SrCa2Sc4O9 (R32)

SrCa2Sc4O9 was built from Ba3In4O9 (R32; itself a constructed crystal) by replacing Ba by Sr, then replacing 66.7% of the Sr by Ca in an ordered pattern, then replacing In by Sc.

How was it computed?
VASP relaxed the cell in r2SCAN, with PBE PAW potentials (O, Ca_sv, Sc_sv, Sr_sv), a 520 eV cutoff, Gaussian smearing of 0.02 eV. That geometry also served for G0W0@PBE (VASP).

Computing times, on virtual CPUs of a shared Intel Xeon server
Method | k-points | One run
r2SCAN (VASP) | 5×5×5 | 5 min on 2 CPUs
HSE06 (VASP) | 3×3×3 | 10 min on 16 CPUs
G0W0@PBE (VASP) | 3×3×3 | 19 min on 16 CPUs
evGW0@r2SCAN (VASP) | 2×2×2 | 6.8 min on 16 CPUs
G0W0+BSE (VASP) | 5×5×5 | 22 min on 16 CPUs
One run is the wall time to compute the 16-atom cell from scratch, at fixed geometry with those k-points, plus any analysis of its bands, orbitals and charges, which differs between methods. Semilocal runs correct the energies, forces and stresses of HSE06 (VASP) for a coarse k-mesh, and a single run's time leaves them out. The time of a method with +BSE in its name includes its semilocal bands and screening, but not the run whose gap it borrows.

The G0W0@PBE gap is rough, as its basis and k-mesh aren't fully converged.

What does the calculation predict?
Property | Method and value
Band gap (eV) | r2SCAN gives 4.48, G0W0@PBE gives 5.72
Formation energy (eV/atom) | r2SCAN gives −3.578
Volume per atom (Å³) | r2SCAN gives 13.26

In r2SCAN the gap is nearly direct; the valence edge is mainly O p; the conduction edge is mainly Sc d. The self-consistent evGW0@r2SCAN in the program VASP gives a band gap of 6.20 eV. Excitons were added by the Bethe-Salpeter equation (G0W0+BSE, in VASP), on r2SCAN bands moved rigidly to the gap of G0W0@PBE. In tests, such excitons' binding energies lay 10 to 90% above those of published calculations. The ions are held still. In a polar crystal their screening weakens the real binding, at times severalfold if it is well under 1 eV. The equation's k-mesh and limited bands can put its refractive index 5% off, or 10% near the absorption edge. Too narrow a borrowed gap puts the excitons too low by as much, and an index too high. In G0W0+BSE, the lowest direct exciton's binding energy is 0.98 eV, the lowest bright exciton's energy is 4.79 eV and the mean refractive index at 589 nm is 2.00. The binding energy counts from the smallest direct gap, and that exciton is bright.

What is known of its stability?
At 0 K, the machine-learned potential MACE-MPA-0+D3(BJ) finds it unstable, with imaginary vibration in a supercell of 64 atoms (down to 30i cm⁻¹).

Where are the atoms?
The crystal is trigonal (R32). Its primitive cell in fractional coordinates:
a, b, c = 5.592, 5.592, 8.473 Å; α, β, γ = 109.27°, 109.27°, 60°
O 0.4383 0.5617 0
O 0 0.4383 0
O 0.5617 0 0
O 0.4534 0.0336 0.3291
O 0.8422 0.4534 0.3291
O 0.0336 0.8422 0.3291
O 0.1578 0.9664 0.6709
O 0.9664 0.5466 0.6709
O 0.5466 0.1578 0.6709
Sc 0.1555 0.1555 0.4665
Sc 0.8445 0.8445 0.5335
Sc 0.2807 0.2807 0.8421
Sc 0.7193 0.7193 0.1579
Sr 0 0 0
Ca 0.4105 0.4105 0.2315
Ca 0.5895 0.5895 0.7685